Relaxed structures: Be3Ni on amorphous SiO2

The learned potential PET-MAD made the oxide and the electrode by melting and quenching. DFT then relaxed the atoms toward forces of 0.1 eV/Å.

A periodic stack of oxide and electrode (Be103Ni34O68Si34), relaxed in r2SCAN:
239
Lattice="10.5 0 0 0 10.5 0 0 0 26.915" pbc="T T T"
O 1.428 1.959 0.425
Si 0.713 6.222 0.373
Si 0.449 3.256 0.668
O 7.435 9.838 0.76
O 4.739 8.187 0.878
O 0.921 9.916 1.045
O 0.866 4.758 1.083
Si 5.473 5.188 1.398
O 0.385 7.353 1.489
O 6.755 6.24 1.607
O 9.919 2.791 1.848
O 4.071 5.895 1.808
Si 1.085 8.684 2.109
Si 4.061 7.504 2.178
O 2.62 8.221 2.417
Si 7.429 9.931 2.357
O 5.948 0.085 2.64
O 6.073 4.2 2.593
O 8.812 0.211 2.752
O 8.768 4.884 2.821
Si 7.241 5.339 2.899
Si 9.56 3.557 3.225
O 7.444 8.58 3.261
O 4.978 7.67 3.497
O 0.343 9.211 3.472
Si 10.012 0.058 3.856
O 0.633 1.275 4
Si 5.288 0.416 4.064
O 4.002 1.397 4.071
O 0.417 3.872 4.067
Si 6.456 7.677 4.2
O 8.657 2.687 4.269
O 7.031 6.161 4.254
O 6.534 1.123 4.842
Si 0.909 2.6 4.936
O 4.835 9.752 5.099
O 9.211 0.256 5.288
O 2.385 2.875 5.451
Si 3.487 1.689 5.613
Si 8.858 1.815 5.631
O 6.504 8.109 5.759
O 2.765 0.482 6.338
O 10.331 2.414 6.251
Si 6.262 1.446 6.404
O 4.831 2.211 6.434
Si 5.387 9.057 6.533
O 7.71 2.129 6.738
O 6.175 0.015 7.216
Be 2.898 10.001 7.442
Be 0.083 2.459 7.929
Be 2.441 7.813 7.906
Be 0.277 7.448 8.084
Be 6.1 6.683 8.318
Ni 4.509 8.375 8.402
Be 10.07 5.36 8.486
Be 3.877 6.196 8.484
Be 7.723 4.957 8.665
Be 3.799 3.688 8.899
Be 1.74 5.958 8.936
Be 8.601 7.02 8.883
Be 1.167 9.215 8.857
Be 5.705 10.443 8.853
Be 10.228 0.662 9.238
Be 5.948 2.82 9.188
Ni 1.374 3.571 9.226
Be 1.82 1.206 9.308
Ni 4.064 1.571 9.322
Ni 5.577 4.869 9.386
Be 8.251 1.746 9.59
Be 9.556 3.552 9.629
Be 6.736 8.29 9.601
Be 3.169 9.944 9.6
Be 9.3 9.067 9.759
Ni 2.716 7.795 10.143
Be 4.912 6.862 10.188
Ni 0.151 7.324 10.249
Be 0.456 5.055 10.337
Be 6.996 6.156 10.349
Be 7.331 10.213 10.341
Ni 3.328 5.103 10.362
Be 9.006 5.544 10.397
Be 7.389 3.847 10.509
Be 4.856 8.966 10.531
Be 2.751 2.733 10.614
Ni 6.359 1.533 10.809
Ni 0.883 10.011 10.81
Be 0.314 2.065 10.924
Be 9.22 0.278 11.109
Be 4.824 3.32 11.119
Be 8.491 7.433 11.094
Be 4.107 0.849 11.24
Be 1.812 6.14 11.386
Ni 8.684 2.336 11.681
Ni 1.487 3.894 11.838
Be 9.739 4.177 11.797
Ni 6.249 7.675 11.811
Be 3.078 9.395 11.777
Be 5.546 5.371 11.875
Be 1.932 1.088 11.986
Be 3.605 7.117 11.991
Be 9.976 8.814 12.029
Be 7.868 9.168 12.098
Be 1.481 8.016 12.206
Be 5.81 10.154 12.202
Be 10.319 6.358 12.323
Be 6.718 3.256 12.438
Ni 7.898 5.395 12.375
Be 3.394 4.798 12.525
Be 7.595 0.782 12.811
Be 5.345 1.699 12.772
Ni 10.35 0.542 12.861
Be 3.264 2.517 12.932
Be 0.054 2.643 13.082
Be 4.818 8.573 13.096
Ni 3.632 0.334 13.303
Ni 8.706 7.506 13.345
Be 1.603 9.94 13.345
Be 8.529 3.616 13.517
Ni 1.942 6.179 13.616
Ni 4.926 3.716 13.688
Be 4.389 6.406 13.756
Be 6.636 6.825 13.836
Be 1.799 3.875 13.884
Ni 10.293 4.725 13.913
Ni 6.809 9.069 13.913
Ni 2.993 8.394 14.014
Be 8.857 9.805 14.004
Be 6.726 4.66 14.094
Be 1.729 1.394 14.223
Ni 0.179 8.603 14.203
Ni 8.888 1.666 14.455
Be 6.771 2.544 14.619
Be 5.131 10.137 14.637
Be 4.582 1.837 14.68
Be 3.509 4.836 14.846
Be 8.313 5.754 14.759
Be 10.282 6.593 15.016
Be 0.03 0.317 15.083
Be 5.196 7.849 15.097
Be 7.237 0.4 15.156
Be 0.398 2.88 15.288
Ni 2.825 2.88 15.449
Ni 5.505 5.67 15.448
Be 1.608 7.527 15.422
Be 8.424 8.077 15.404
Be 3.283 0.555 15.549
Be 8.82 3.595 15.604
Be 1.52 5.13 15.558
Ni 1.711 9.665 15.807
Ni 3.371 6.66 16.042
Be 5.147 3.424 16.139
Be 3.862 9.038 16.291
Ni 6.346 9.192 16.338
Be 5.512 0.919 16.383
Ni 8.898 10.042 16.371
Be 1.507 1.433 16.54
Be 7.171 4.7 16.462
Be 6.96 6.906 16.539
Be 10.385 8.333 16.564
Be 9.557 1.703 16.673
Ni 7.339 2.286 16.806
Be 10.465 4.45 16.913
Be 9.023 6.337 16.935
Be 3.08 4.5 17.009
Ni 0.943 6.429 17.114
Be 3.587 1.982 17.242
Be 5.056 7.452 17.195
Be 0.302 10.37 17.316
Be 2.149 8.245 17.457
Be 5.06 5.267 17.594
Be 7.285 0.157 17.689
Be 8.171 8.396 17.662
Be 2.748 10.371 17.674
Be 8.564 3.951 17.867
Be 5.064 10.144 18.114
Be 3.239 6.438 18.179
Be 5.731 1.808 18.341
Be 6.493 3.735 18.317
O 10.057 4.043 18.395
Ni 7.115 5.808 18.52
Be 4.347 3.456 18.606
Be 3.894 8.487 18.748
Ni 6.268 8.47 18.662
Ni 3.879 1.167 19.08
Be 5.245 6.758 19.245
Si 0.082 4.363 19.892
O 0.911 5.802 19.939
Be 7.415 7.378 20.009
O 1.012 3.085 20.29
Si 7.711 5.034 20.569
O 9.241 4.413 20.808
O 2.087 0.633 21.238
Si 1.485 6.647 21.254
O 8.048 6.663 21.286
O 2.011 8.242 21.251
Si 1.163 2.008 21.488
O 9.222 8.857 21.491
O 10.171 1.277 21.616
O 6.781 4.282 21.713
O 2.57 5.591 21.852
Si 1.942 9.691 22.066
O 0.159 6.7 22.178
Si 9.208 7.385 22.232
Si 9.645 10.312 22.171
O 1.839 3.009 22.649
O 4.35 3.783 22.701
O 8.24 0.11 22.878
Si 5.956 3.604 22.933
Si 2.829 4.332 22.875
O 0.513 9.777 22.876
O 6.378 2.024 23.156
O 2.98 9.817 23.301
O 8.781 7.164 23.764
Si 7.59 1.204 23.856
O 8.799 2.225 24.251
O 6.32 4.322 24.326
O 2.612 5.094 24.323
O 1.986 7.821 24.545
Si 2.441 9.392 24.784
Si 2.751 6.493 25.147
O 7.26 0.385 25.229
O 4.306 6.906 25.383
Si 8.821 6.981 25.383
O 1.359 10.419 25.447
O 6.188 8.613 25.66
Si 9.06 2.435 25.831
Si 6.852 4.514 25.826
O 7.681 5.909 25.811
O 3.685 9.43 25.803
O 8.701 8.53 25.876
O 10.245 3.482 26.132
O 10.169 6.382 26.058
Si 7.436 9.518 26.111
Si 4.731 8.261 26.186
O 7.707 3.208 26.352
O 9.667 1.022 26.48
O 2.179 6.391 26.648
Si 0.731 0.552 26.814
O 5.556 4.602 26.82

A periodic stack of oxide and electrode (Be103Ni34O68Si34), relaxed in r2SCAN:
239
Lattice="10.5 0 0 0 10.5 0 0 0 25.0356" pbc="T T T"
Si 3.565 6.267 0.371
Si 6.245 5.319 0.485
O 5.152 10.048 0.847
Si 3.802 0.489 0.873
O 8.988 3.248 0.862
O 2.753 4.931 0.89
O 5.025 6.188 1.044
O 2.808 7.533 0.95
O 7.769 10.221 0.966
Si 0.068 7.44 1.14
O 0.421 5.872 1.326
O 8.956 7.504 1.282
O 2.53 10.093 1.281
O 7.392 5.297 1.625
O 3.761 1.715 1.923
O 0.828 3.296 1.915
Si 1.473 4.801 1.898
Si 2.413 8.665 2.007
Si 9.814 2.734 2.17
O 9.696 1.09 2.257
Si 8.087 6.583 2.287
O 0.836 8.338 2.276
Si 8.231 0.362 2.386
O 7.293 1.642 2.73
O 6.926 7.511 2.91
O 5.378 3.488 3.036
O 3.475 8.61 3.198
Si 4.156 2.397 3.31
O 9.12 6.117 3.441
O 1.791 5.113 3.486
O 9.242 3.326 3.584
O 8.038 9.797 3.598
Si 6.379 2.42 3.769
Si 7.161 8.524 4.146
O 5.147 1.431 4.226
O 3.016 2.991 4.228
Si 4.101 8.531 4.68
O 5.7 8.917 4.697
Si 2.011 4.131 4.767
O 7.136 3.096 5.049
Si 9.191 6.48 5.006
Si 8.899 3.381 5.195
O 3.93 6.976 5.189
O 8.093 7.689 5.229
O 0.761 3.293 5.32
O 0.13 6.833 5.551
O 3.244 9.465 5.614
O 8.765 5.009 5.708
O 2.554 4.961 6.119
Be 0.373 2.147 6.226
Si 3.278 6.482 6.594
Be 6.79 3.061 6.668
Be 0.585 7.309 6.885
Be 2.809 9.536 7.014
Be 8.083 0.185 7.121
Be 8.965 2.267 7.144
Be 5.777 0.308 7.254
Be 8.204 4.803 7.339
Be 9.175 8.913 7.327
Ni 10.16 0.414 7.482
Be 2.21 4.756 7.824
Be 6.082 5.569 7.775
Be 1.771 0.737 7.914
Be 5.117 2.273 7.979
Be 7.766 6.947 7.972
Be 7.172 1.708 8.166
Be 0.638 9.046 8.155
Ni 3.875 0.541 8.319
Be 7.123 9.221 8.315
Ni 2.16 7.274 8.356
Be 0.327 2.245 8.467
Be 3.045 2.588 8.472
Be 10.223 4.365 8.465
Be 4.261 6.41 8.556
Be 4.548 9.027 8.551
Be 6.595 3.8 8.808
Be 9.85 7.353 8.875
Be 5.941 7.473 8.88
Ni 4.443 4.215 8.971
Ni 8.651 3.204 9.202
Be 5.89 0.336 9.345
Be 8.935 1.062 9.341
Be 2.413 9.447 9.282
Be 0.481 0.192 9.506
Be 8.512 5.538 9.511
Be 0.84 5.826 9.468
Be 9.229 9.442 9.456
Ni 1.487 3.711 9.603
Be 2.857 5.526 9.773
Ni 7.816 7.736 9.947
Ni 2.361 1.352 10.116
Be 4.58 1.912 10.115
Ni 6.21 5.754 10.125
Be 6.916 2.004 10.264
Ni 3.924 7.828 10.282
Be 4.023 10.215 10.337
Be 5.885 8.877 10.45
Be 0.515 8.744 10.481
Be 0.227 2.051 10.602
Be 3.299 3.552 10.7
Be 10.042 4.189 10.72
Be 1.931 7.119 10.831
Be 7.594 10.089 10.909
Be 5.424 3.834 10.961
Be 7.583 4.114 11.033
Ni 10.045 6.478 11.008
Ni 9.603 0.216 11.347
Be 8.751 2.334 11.3
Be 1.171 0.266 11.482
Ni 5.648 0.486 11.495
Ni 4.001 5.454 11.481
Be 9.131 8.409 11.466
Be 1.58 5.071 11.619
Be 2.48 9.066 11.647
Be 7.799 6.318 11.721
Be 1.871 2.586 11.918
Be 5.365 7.002 11.975
Be 3.285 0.591 12.206
Be 4.589 9.175 12.183
Ni 6.55 2.495 12.308
Ni 6.922 8.389 12.314
Be 4.387 2.41 12.356
Ni 6.317 4.96 12.684
Be 0.732 6.938 12.694
Ni 3.182 7.314 12.743
Be 9.887 5.005 12.793
Ni 0.488 9.171 12.841
Be 8.183 1.105 12.85
Ni 10.364 2.311 12.859
Be 3.309 4.2 13.076
Be 8.672 9.485 13.075
Be 8.213 3.387 13.267
Ni 8.991 7.192 13.322
Be 6.508 10.212 13.344
Be 1.483 0.637 13.479
Be 9.961 0.337 13.847
Be 1.29 3.903 13.848
Be 4.553 5.899 13.841
Ni 4.691 0.633 13.902
Ni 2.703 2.237 13.867
Be 6.683 6.713 13.932
Ni 2.859 9.453 13.877
Be 2.141 5.891 13.96
Be 5.234 8.376 13.979
Be 8.192 5.284 14.289
Be 6.594 1.776 14.497
Be 1.329 7.858 14.55
Be 7.411 8.566 14.499
Be 4.604 2.795 14.621
Be 10.353 6.106 14.594
Be 8.914 1.931 14.726
Be 8.157 0.013 14.777
Ni 9.854 3.846 14.798
Be 3.534 7.531 15.023
Ni 5.881 4.521 15.069
Ni 9.626 8.748 15.056
Be 0.911 9.917 15.084
Be 0.706 1.941 15.173
Ni 3.192 4.59 15.301
Be 2.812 0.559 15.389
Be 6.218 10.227 15.502
Be 4.332 9.538 15.615
Be 7.912 3.658 15.66
Be 8.436 7.127 15.806
Be 1.059 4.711 15.944
Ni 6.024 7.627 15.973
Be 2.779 2.477 16.187
Be 4.7 5.926 16.22
Ni 4.883 1.334 16.296
Ni 9.655 0.452 16.358
Be 7.536 1.255 16.392
Be 9.381 5.236 16.361
Be 7.003 5.649 16.409
Be 2.349 6.444 16.417
Ni 0.289 6.979 16.428
Ni 2.236 8.84 16.384
Be 6.282 2.903 16.53
Be 7.918 9.288 16.549
Be 9.57 2.572 16.634
Be 4.444 3.652 16.641
Be 1.273 0.511 16.938
Be 0.09 9.118 16.978
Be 4.155 8.059 17.122
Be 3.517 10.388 17.366
Ni 5.687 9.56 17.563
Be 8.635 0.483 18.135
Be 6.237 7.541 18.237
O 7.567 0.566 19.27
O 6.41 6.763 19.494
Si 6.374 9.739 19.66
O 9.296 2.198 19.767
O 1.585 2.206 19.898
O 4.261 2.701 20.179
Si 7.851 1.741 20.395
O 6.854 2.982 20.352
O 1.161 5.83 20.52
Si 0.142 2.262 20.652
Si 2.882 2.339 20.913
O 7.456 9.043 20.853
Si 5.447 3.406 21.043
O 5.272 4.993 21.033
Si 6.23 6.323 21.01
O 5.614 10.484 20.999
O 10.481 3.65 21.482
O 2.908 7.498 21.505
O 0.102 0.985 21.611
Si 1.238 4.644 21.686
O 7.621 5.833 21.74
Si 1.419 6.954 21.702
O 3.05 1.007 21.8
O 7.829 0.993 21.837
O 2.513 3.653 21.819
O 5.455 7.443 21.955
Si 6.907 10.111 21.976
O 0.435 8.179 22.05
O 5.35 2.831 22.568
Si 4.022 7.71 22.656
O 1.284 5.766 22.874
Si 2.995 0.196 23.191
Si 0.017 0.733 23.199
O 3.741 9.246 23.164
Si 8.183 6.003 23.251
O 8.768 7.49 23.328
Si 10.048 8.425 23.402
O 7.712 3.153 23.514
O 6.657 9.738 23.541
O 9.533 9.971 23.47
O 1.442 0.121 23.633
O 9.325 4.934 23.804
O 3.791 6.599 23.83
O 10.135 2.156 23.893
Si 6.195 2.842 23.939
O 6.898 6.008 24.224
Si 9.109 3.375 24.282
O 3.647 1.062 24.4
O 6.292 1.481 24.744
O 0.411 8.037 24.713
O 5.659 3.901 25.03
Si 6.49 10.426 25.019

A periodic stack of oxide and electrode (Be103Ni34O68Si34), relaxed in r2SCAN:
239
Lattice="10.5 0 0 0 10.5 0 0 0 26.7947" pbc="T T T"
O 6.606 7.726 0.045
O 4.898 5.649 0.157
Si 2.996 8.72 0.285
Si 4.66 4.086 0.513
O 6.14 3.463 0.739
O 8.773 4.24 0.765
Si 10.143 5.125 0.845
O 6.797 10.276 0.843
Si 5.453 6.98 0.905
O 4.208 8.001 1.082
O 0.945 4.255 1.249
O 2.337 9.81 1.276
Si 7.546 3.507 1.558
O 1.921 1.917 1.754
O 7.976 1.973 1.811
O 3.615 3.991 1.754
O 9.888 6.286 1.949
Si 7.461 0.476 2.145
Si 2.099 3.49 2.072
O 6.132 6.591 2.311
Si 2.055 0.435 2.397
O 8.728 10.049 2.498
O 7.234 4.265 2.955
O 0.698 0.042 3.154
O 6.473 0.548 3.423
O 3.215 0.546 3.508
Si 6.805 5.734 3.515
Si 9.736 6.682 3.511
O 1.896 3.844 3.647
Si 9.864 9.792 3.602
O 10.1 8.225 3.745
O 8.211 6.413 4.001
O 0.378 5.899 4.347
O 10.094 2.432 4.615
Si 1.674 5.032 4.729
O 5.701 5.616 4.672
Si 6.238 0.858 5.008
O 3.025 5.838 4.966
O 9.392 10.4 5.041
Si 3.397 0.938 5.071
O 4.845 1.706 5.157
Si 9.136 1.421 5.505
O 7.56 1.704 5.545
O 4.638 7.885 5.493
O 2.125 1.812 5.607
Si 4.505 6.28 5.577
Si 0.756 2.606 5.78
O 6.066 10.004 5.863
O 3.442 10.115 5.96
O 1.114 4.179 6.072
Si 4.721 9.199 6.492
O 10.145 1.821 6.843
O 4.615 5.789 7.074
Ni 0.354 5.504 7.593
Ni 10.497 8.186 8.11
Be 8.7 6.263 8.179
Be 4.723 6.444 8.404
Be 9.91 1.696 8.475
Be 6.429 9.011 8.61
Ni 4.214 9.032 8.687
Be 1.734 9.428 8.839
Be 1.671 7.002 8.866
Be 9.507 4.383 8.978
Be 7.011 4.638 8.994
Be 10.074 10.103 9.163
Be 6.991 6.955 9.259
Be 8.616 8.405 9.33
Be 5.339 0.194 9.355
Be 8.268 2.743 9.466
Be 4.792 3.757 9.536
Be 1.253 4.923 9.503
Ni 7.847 0.42 9.634
Be 6.29 2.11 9.61
Ni 10.122 6.401 9.626
Be 3.19 0.417 9.71
Be 0.288 3.007 9.936
Be 3.243 5.541 9.963
Ni 1.117 0.9 10.124
Be 2.5 2.906 10.21
Be 5.256 7.832 10.178
Be 3.15 7.92 10.218
Be 0.298 8.306 10.22
Ni 5.482 5.684 10.297
Be 8.274 5.464 10.501
Be 9.571 1.311 10.659
Ni 4.414 1.938 10.786
Ni 6.946 9.007 10.782
Ni 6.733 3.768 11.032
Be 9.232 9.553 11.135
Be 6.084 0.596 11.223
Be 10.362 5.017 11.201
Ni 1.598 6.765 11.174
Be 1.88 9.495 11.183
Ni 4.268 9.76 11.239
Be 7.646 1.9 11.358
Be 8.979 3.457 11.378
Be 4.307 4.145 11.495
Be 7.007 6.84 11.479
Ni 9.205 7.42 11.571
Be 2.084 4.678 11.717
Be 2.597 0.823 11.91
Be 3.842 6.299 11.853
Be 0.841 2.576 12.071
Be 7.859 0.079 12.244
Be 0.421 0.313 12.191
Ni 5.401 7.816 12.36
Be 2.984 8.156 12.439
Be 5.728 5.399 12.639
Be 0.584 8.138 12.646
Be 3.11 2.802 12.692
Ni 8.13 5.355 12.713
Ni 9.378 1.742 12.843
Be 7.56 8.443 12.816
Be 5.849 9.894 12.821
Be 4.457 1.127 12.917
Be 7.707 3.191 13.092
Ni 0.126 5.874 13.073
Ni 5.426 3.212 13.198
Be 6.645 1.349 13.278
Be 9.773 3.925 13.316
Be 2.185 6.31 13.301
Ni 9.423 9.633 13.401
Be 1.713 9.787 13.488
Be 1.539 4.095 13.629
Be 3.692 4.727 13.565
Be 3.871 9.65 13.716
Be 9.275 7.502 13.856
Be 6.754 6.664 14.044
Ni 2.332 1.277 14.241
Ni 4.217 6.942 14.159
Be 6.937 4.534 14.439
Be 5.745 8.605 14.402
Be 7.336 9.921 14.42
Be 0.257 2.448 14.547
Be 8.566 1.104 14.631
Be 0.163 0.379 14.704
Be 2.435 8.041 14.668
Ni 5.325 0.429 14.915
Be 4.208 2.606 14.89
Be 0.596 6.673 14.923
Be 0.383 8.791 14.899
Ni 8.911 5.812 15.046
Be 6.538 2.467 15.104
Ni 8.711 3.267 15.109
Be 0.229 4.583 15.154
Be 5.001 5.248 15.237
Ni 2.422 5.517 15.339
Be 2.142 3.244 15.478
Be 7.785 7.792 15.589
Be 8.954 9.756 15.787
Be 1.991 9.891 15.752
Be 4.23 9.06 15.879
Be 5.644 7.271 15.951
Be 3.447 0.845 16.204
Be 7.104 5.745 16.174
Be 9.794 7.648 16.217
Be 7.138 0.807 16.299
Be 3.674 6.919 16.294
Be 1.235 1.402 16.361
Ni 6.489 9.233 16.426
Ni 9.533 1.353 16.535
Be 6.004 4.003 16.523
Be 1.44 7.731 16.537
Be 10.492 3.204 16.689
Ni 5.043 2.095 16.927
Be 3.804 4.246 16.896
Be 8.863 4.481 16.888
Ni 0.28 5.782 16.957
Be 1.728 4.309 17.22
Be 0.115 9.953 17.261
Ni 7.532 2.725 17.374
Be 2.801 2.495 17.465
Be 8.729 6.44 17.481
Be 5.225 5.752 17.608
Be 2.858 8.942 17.649
Ni 8.558 8.658 17.668
Ni 4.708 10.233 17.717
Be 2.454 6.184 17.756
Be 6.827 7.26 17.843
Ni 4.753 7.895 17.827
Be 8.369 0.348 17.961
Ni 2.18 0.475 18.224
Be 7.192 4.959 18.177
Be 10.498 7.675 18.223
Be 6.293 1.172 18.366
Be 0.422 1.762 18.42
Be 5.627 3.483 18.429
Be 6.661 9.463 18.54
Be 4.034 1.334 18.752
Be 8.885 9.367 19.502
O 0.498 2.704 19.635
O 0.272 7.555 19.799
Si 1.663 0.881 20.493
O 10.489 5.132 20.487
Si 10.381 3.548 20.825
O 9.611 9.416 20.909
O 8.82 3.258 21.037
Si 10.008 6.538 20.963
Si 0.671 8.628 21.018
O 1.819 9.696 21.085
O 8.433 6.658 21.286
O 2.618 1.977 21.377
O 0.248 1.034 21.545
O 6.285 3.139 21.662
O 8.061 0.885 21.837
Si 7.768 2.473 21.932
Si 9.498 0.175 22.024
O 3.192 7.267 21.991
O 0.344 7.428 22.095
O 6.037 7.674 22.058
O 0.666 3.485 22.255
O 2.976 4.649 22.338
Si 2.236 3.171 22.44
Si 7.379 6.877 22.526
Si 4.569 7.793 22.759
Si 6.434 3.907 23.142
O 6.892 5.444 23.076
Si 2.987 6.059 23.143
O 4.366 9.301 23.298
O 7.758 2.988 23.508
O 9.569 9.973 23.464
O 8.158 7.717 23.669
O 2.619 2.709 23.945
O 4.387 6.581 23.884
O 5.135 3.671 24.026
O 1.819 6.136 24.269
Si 9.191 8.714 24.435
O 4.559 1.141 24.578
Si 4.053 2.656 24.682
Si 4.61 10.046 24.716
O 0.073 8.01 24.815
O 6.098 9.679 25.178
Si 0.991 6.869 25.474
O 8.524 9.232 25.818
O 3.526 9.526 25.785
O 3.905 3.208 26.181
O 0.015 5.804 26.216
Si 7.019 9.232 26.414
O 1.958 7.579 26.571

A periodic stack of oxide and electrode (Be103Ni34O68Si34), relaxed in r2SCAN:
239
Lattice="10.5 0 0 0 10.5 0 0 0 27.7479" pbc="T T T"
O 4.732 1.819 0.149
O 7.934 8.761 0.619
Si 9.365 8.013 0.898
Si 6.464 9.234 1.097
O 2.807 0.526 1.266
O 6.257 0.293 1.643
Si 5.397 1.669 1.615
O 10.191 9.137 1.669
O 9.599 6.658 1.809
O 6.031 3.083 2.211
O 6.202 8.169 2.248
O 0.681 0.806 2.453
O 1.717 6.454 2.509
O 3.843 4.746 2.582
O 4.121 1.936 2.744
Si 2.289 1.084 2.751
Si 0.156 6.106 2.936
Si 10.196 10.15 2.899
Si 4.692 3.484 3.128
O 0.103 4.494 3.145
Si 3.088 6.04 3.276
O 8.739 0.254 3.372
O 1.881 2.56 3.435
O 4.161 7.231 3.438
Si 5.663 7.787 3.678
O 2.821 10.488 3.86
Si 0.54 3.239 4.09
O 0.293 9.412 4.201
O 9.653 2.447 4.405
O 6.646 6.714 4.406
O 10.287 6.753 4.37
O 5.759 9.126 4.59
Si 8.691 1.175 4.736
O 4.888 3.713 4.708
O 2.67 5.668 4.781
O 7.13 1.554 5.127
Si 3.11 10.477 5.457
O 4.264 1.167 5.598
O 1.138 3.672 5.553
Si 0.207 9.819 5.766
O 9.431 0.33 5.927
Si 1.959 4.962 6.034
Si 6.968 6.555 6.006
Si 10.138 6.891 5.981
Si 5.818 1.34 6.109
O 1.628 0.043 6.16
Si 5.471 9.108 6.203
O 3.837 9.196 6.198
Si 4.982 4.135 6.279
O 8.566 6.487 6.281
O 6.12 5.24 6.423
O 10.412 8.405 6.504
O 0.843 5.977 6.642
O 6.208 7.79 6.778
O 3.429 4.54 6.87
O 6.103 10.445 6.887
O 5.645 2.766 6.973
Be 3.33 4.506 8.628
Be 6.006 3.089 8.66
Be 7.267 4.788 9.225
Be 9.349 4.733 9.3
Be 8.15 2.82 9.505
Ni 2.087 2.912 9.549
Be 1.029 4.703 9.485
Be 6.117 6.77 9.515
Be 5.202 4.789 9.713
Be 8.233 6.528 9.724
Be 2.096 6.562 9.827
Be 4.298 2.831 9.948
Be 10.308 2.928 9.989
Be 6.087 1.425 10.054
Be 9.481 1.027 10.323
Be 0.89 8.274 10.291
Be 9.206 8.256 10.397
Be 4.912 8.72 10.42
Ni 10.368 6.302 10.462
Ni 4.256 6.495 10.511
Be 2.849 4.71 10.691
Be 7.939 10.083 10.705
Be 6.519 3.479 10.754
Be 3.996 0.857 10.962
Ni 6.958 8.099 11
Ni 1.073 1.274 11.091
Be 2.928 8.022 11.093
Be 7.701 1.761 11.424
Be 10.19 9.856 11.371
Be 2.72 2.676 11.51
Be 8.758 4.238 11.511
Be 6.352 5.779 11.596
Be 5.923 10.401 11.551
Ni 0.713 4.053 11.656
Ni 4.65 4.125 11.791
Be 8.565 6.724 11.8
Be 1.729 9.591 11.887
Be 9.936 2.301 12.142
Ni 1.812 6.241 12.076
Be 5.677 2.171 12.207
Be 0.16 7.827 12.207
Be 5.129 7.666 12.285
Be 3.903 9.51 12.405
Be 8.462 8.878 12.487
Be 3.933 6.016 12.59
Ni 8.837 0.507 12.721
Be 2.684 0.854 12.675
Be 10.21 5.724 12.683
Be 6.42 4.044 12.947
Be 2.724 4.284 12.884
Be 0.557 0.539 13.004
Be 7.132 7.396 13.218
Be 2.625 7.88 13.232
Be 3.859 2.564 13.278
Be 4.795 0.635 13.37
Ni 7.964 2.765 13.449
Ni 8.09 5.324 13.386
Ni 6.049 9.303 13.393
Ni 1.479 2.462 13.478
Be 6.918 0.906 13.575
Be 9.82 3.86 13.635
Ni 10.232 9.265 13.842
Ni 5.738 6.02 13.929
Be 9.188 7.282 13.86
Be 1.144 4.807 13.988
Be 4.583 4.326 14.104
Ni 2.174 9.824 14.07
Be 0.847 7.139 14.307
Be 9.745 1.795 14.353
Ni 2.941 5.996 14.45
Be 4.479 7.604 14.451
Be 8.043 9.592 14.475
Ni 5.564 2.324 14.738
Be 4.207 9.634 14.736
Be 3.316 1.248 14.87
Be 6.819 4.298 14.98
Be 1 0.816 15.144
Ni 2.995 3.477 15.156
Ni 9.89 5.599 15.211
Be 7.699 6.427 15.223
Be 6.077 0.082 15.368
Be 6.379 8.321 15.353
Be 2.569 7.993 15.481
Ni 7.927 1.324 15.606
Ni 0.575 3.288 15.568
Be 8.781 3.495 15.601
Be 0.805 9.12 15.79
Be 9.601 10.344 15.81
Ni 9.216 8.166 15.886
Be 1.524 5.215 16.027
Be 5.617 6.512 16.156
Be 2.631 10.174 16.234
Ni 5 4.47 16.296
Be 9.989 1.778 16.547
Be 2.144 1.951 16.553
Be 3.5 6.165 16.55
Be 0.697 7.107 16.622
Be 4.283 8.466 16.556
Be 7.652 9.714 16.639
Be 4.395 2.335 16.792
Be 6.679 3.008 16.789
Ni 7.667 5.048 16.916
Be 4.57 0.112 16.955
Be 9.22 6.495 17.146
Be 7.272 7.326 17.133
Be 2.814 3.983 17.236
Be 10.149 4.506 17.158
Be 0.82 0.307 17.388
Ni 6.476 0.959 17.525
Ni 2.143 8.622 17.754
Ni 5.916 8.962 17.779
Be 8.889 0.516 17.913
Ni 8.623 2.785 17.864
Be 10.433 8.772 17.944
Ni 0.851 2.745 18.045
Be 5.988 5.679 18.156
Be 2.185 6.39 18.168
Ni 2.774 0.69 18.297
Ni 8.374 8.58 18.314
Be 4.39 7.279 18.406
Ni 5.252 3.423 18.62
Be 3.906 5.101 18.613
Be 3.987 9.483 18.648
Ni 0.054 6.228 18.835
Be 4.788 1.274 18.852
Be 3.031 2.739 18.926
Be 1.417 4.567 18.901
Be 7.298 4.177 18.987
Be 8.153 6.133 18.952
Be 7.006 2.135 19.14
Be 9.586 4.229 19.149
Be 7.177 10.215 19.24
Be 6.579 7.694 19.431
Be 1.036 1.375 19.494
Be 1.409 7.698 19.65
Be 1.843 9.83 19.872
Si 9.503 7.781 19.954
Be 5.596 5.199 20.08
O 0.79 0.378 20.663
O 7.401 10.47 20.744
O 1.877 8.589 20.963
O 6.664 7.974 21.149
O 9.205 8.451 21.477
Si 7.785 9.227 21.631
O 5.218 5.717 21.712
O 2.65 6.238 21.698
Si 2.68 7.819 22.111
O 4.266 8.215 22.105
Si 0.657 0.834 22.195
O 1.012 2.418 22.166
Si 5.597 7.31 22.163
O 3.275 3.785 22.391
Si 3.737 5.311 22.433
O 9.791 0.544 23.088
Si 1.876 3.367 23.12
O 7.478 9.473 23.208
O 1.562 0.009 23.323
O 1.015 4.688 23.544
O 6.219 7.272 23.644
O 2.24 7.844 23.686
O 3.905 5.851 23.965
Si 0.235 10.448 24.328
Si 6.875 8.569 24.387
O 2.254 2.602 24.492
Si 2.981 6.915 24.813
O 10.362 9.003 24.923
O 9.938 6.267 25.014
Si 0.653 5.191 25.057
O 5.744 9.424 25.166
O 7.997 8.024 25.404
O 0.347 1.072 25.512
Si 9.576 7.747 25.605
O 1.918 6.031 25.651
Si 1.269 2.398 25.766
O 0.432 3.808 25.921
O 3.809 7.817 25.859
Si 4.609 9.159 26.289
O 3.568 10.393 26.489
O 2.213 2.131 27.041
O 9.941 7.699 27.176
Si 3.299 1.07 27.582
O 5.377 8.97 27.692
